Relaxed structures: In0.125Al0.875N/Al0.3125Ga0.6875N on AlN(0001)

Each layer is strained to the substrate's lattice, and an alloy is one quasirandom cell.

A superlattice of the two layers (Al29Ga15In4N48), relaxed in r2SCAN:
96
Lattice="6.204 0 0 -3.102 5.3728 0 0 0 30.8608" pbc="T T T"
N 4.526 0.841 0.529
N 1.673 0.841 0.59
N -0.003 3.733 0.62
N 3.101 3.584 0.668
Al 1.558 4.51 1.238
In -0.011 1.784 1.31
Al 3.108 1.785 1.265
Al -1.562 4.503 1.251
N -1.67 4.57 3.132
N 1.672 4.575 3.123
N 3.106 1.796 3.216
N 0 1.674 3.398
Al 3.101 3.607 3.816
Al 1.566 0.891 3.895
Al 4.64 0.891 3.9
In 0.003 3.65 3.942
N 3.101 3.588 5.744
N 1.562 0.88 5.801
N 4.642 0.88 5.805
N 0 3.582 6.038
Al 3.102 1.799 6.399
Al 0.001 1.759 6.454
Al -1.578 4.48 6.462
Al 1.578 4.48 6.465
N 3.102 1.807 8.283
N -1.576 4.48 8.334
N 1.577 4.48 8.335
N 0.001 1.777 8.354
Al 1.573 0.894 8.921
Al 4.632 0.894 8.92
Al 0 3.6 8.903
Al 3.103 3.574 8.959
N 1.683 0.84 10.779
N 4.523 0.841 10.779
N 0 3.724 10.789
N 3.103 3.571 10.857
Al -1.554 4.495 11.444
Al 1.556 4.495 11.441
In 0.001 1.785 11.514
Al 3.103 1.784 11.493
N -1.666 4.557 13.332
N 1.67 4.557 13.327
N 3.103 1.79 13.438
N 0.002 1.665 13.599
Al 3.103 3.601 14.028
Al 1.564 0.878 14.101
Al 4.643 0.877 14.097
In 0.004 3.638 14.157
N 1.533 0.849 16.003
N 4.674 0.846 15.995
N 3.101 3.616 15.963
N 0.004 3.569 16.254
Ga 3.106 1.782 16.646
Al -0.002 1.744 16.662
Al -1.57 4.47 16.685
Al 1.573 4.473 16.695
N -0.035 1.74 18.55
N 3.136 1.76 18.599
N -1.566 4.471 18.555
N 1.564 4.51 18.577
Ga 1.544 0.885 19.239
Al 4.661 0.883 19.231
Ga 0 3.561 19.197
Ga 3.1 3.571 19.243
N 4.688 0.909 21.123
N 1.518 0.908 21.183
N 0 3.534 21.157
N 3.103 3.574 21.173
Al -0.006 1.784 21.798
Ga 3.11 1.776 21.819
Ga -1.542 4.469 21.82
Ga 1.543 4.477 21.806
N -0.004 1.792 23.689
N 1.544 4.478 23.749
N 3.103 1.786 23.765
N -1.546 4.475 23.761
Ga 1.537 0.9 24.414
Ga 4.665 0.897 24.416
Ga 0.001 3.569 24.424
Ga 3.099 3.585 24.414
N 1.509 0.885 26.368
N 4.693 0.881 26.362
N 0.001 3.579 26.389
N 3.098 3.627 26.358
Al -0.004 1.796 26.999
Ga 3.103 1.799 26.972
Al -1.554 4.479 26.962
Al 1.551 4.481 26.973
N -1.56 4.478 28.839
N -0.036 1.782 28.899
N 3.135 1.789 28.903
N 1.556 4.518 28.859
Ga 1.563 0.894 29.526
Al 4.638 0.892 29.521
Ga -0.001 3.609 29.536
Ga 3.1 3.591 29.557

A superlattice of the two layers (Al28Ga17In3N48), relaxed in r2SCAN:
96
Lattice="6.204 0 0 -3.102 5.3728 0 0 0 30.8608" pbc="T T T"
N -0.004 1.65 0.57
N -1.67 4.549 0.642
N 1.67 4.553 0.634
N 3.103 1.792 0.716
Al 1.533 0.898 1.292
Al 4.669 0.898 1.298
In 0.002 3.57 1.346
Al 3.101 3.595 1.299
N 1.538 0.905 3.21
N 4.664 0.903 3.214
N 3.1 3.595 3.204
N -0.001 3.587 3.451
Al 3.101 1.802 3.816
Al -0.001 1.777 3.909
Al -1.577 4.496 3.88
Al 1.575 4.495 3.883
N 3.102 1.809 5.708
N 0 1.788 5.801
N -1.573 4.491 5.758
N 1.572 4.491 5.76
Al -0.001 3.613 6.342
Al 1.575 0.901 6.358
Al 4.629 0.901 6.358
Al 3.102 3.582 6.379
N 1.682 0.846 8.218
N 4.523 0.847 8.218
N 0 3.732 8.231
N 3.103 3.578 8.285
Al 3.102 1.791 8.93
Al -1.557 4.501 8.884
Al 1.558 4.501 8.882
In 0.001 1.791 8.958
N -1.67 4.563 10.776
N 1.674 4.563 10.772
N 3.103 1.794 10.875
N 0.002 1.667 11.047
Al 1.567 0.883 11.549
Al 4.64 0.882 11.545
Al 3.103 3.602 11.479
In 0.004 3.643 11.594
N 3.101 3.578 13.42
N 1.565 0.871 13.458
N 4.64 0.868 13.45
N 0.003 3.573 13.689
Al -0.002 1.747 14.096
Al 3.106 1.781 14.069
Al -1.57 4.473 14.121
Al 1.572 4.477 14.132
N -0.034 1.742 15.984
N 3.137 1.761 15.97
N -1.565 4.473 15.99
N 1.564 4.511 16.011
Ga 0 3.562 16.631
Ga 1.552 0.891 16.66
Al 4.653 0.889 16.652
Ga 3.101 3.563 16.663
N 4.684 0.91 18.549
N 1.521 0.909 18.609
N 0 3.533 18.59
N 3.102 3.569 18.596
Al -0.007 1.781 19.227
Ga -1.545 4.468 19.247
Ga 1.545 4.476 19.233
Ga 3.109 1.776 19.254
N -0.003 1.786 21.121
N 3.104 1.783 21.2
N -1.548 4.47 21.191
N 1.547 4.472 21.18
Ga 1.538 0.894 21.847
Ga 4.664 0.891 21.85
Ga 0.002 3.566 21.854
Ga 3.099 3.581 21.857
N 1.512 0.875 23.801
N 4.692 0.872 23.797
N 0.002 3.574 23.821
N 3.099 3.618 23.81
Al -0.003 1.789 24.423
Ga 3.104 1.784 24.42
Al -1.548 4.473 24.408
Al 1.547 4.476 24.421
N -0.035 1.772 26.31
N -1.546 4.477 26.292
N 1.545 4.515 26.315
N 3.135 1.767 26.36
Ga 1.546 0.895 26.984
Al 4.658 0.894 26.973
Ga 0 3.577 26.993
Ga 3.101 3.583 26.972
N 1.525 0.92 28.926
N 4.681 0.92 28.865
N 3.102 3.574 28.906
N 0 3.543 28.96
Al -0.007 1.768 29.554
Ga 3.11 1.786 29.591
Ga -1.565 4.489 29.573
Ga 1.565 4.497 29.563
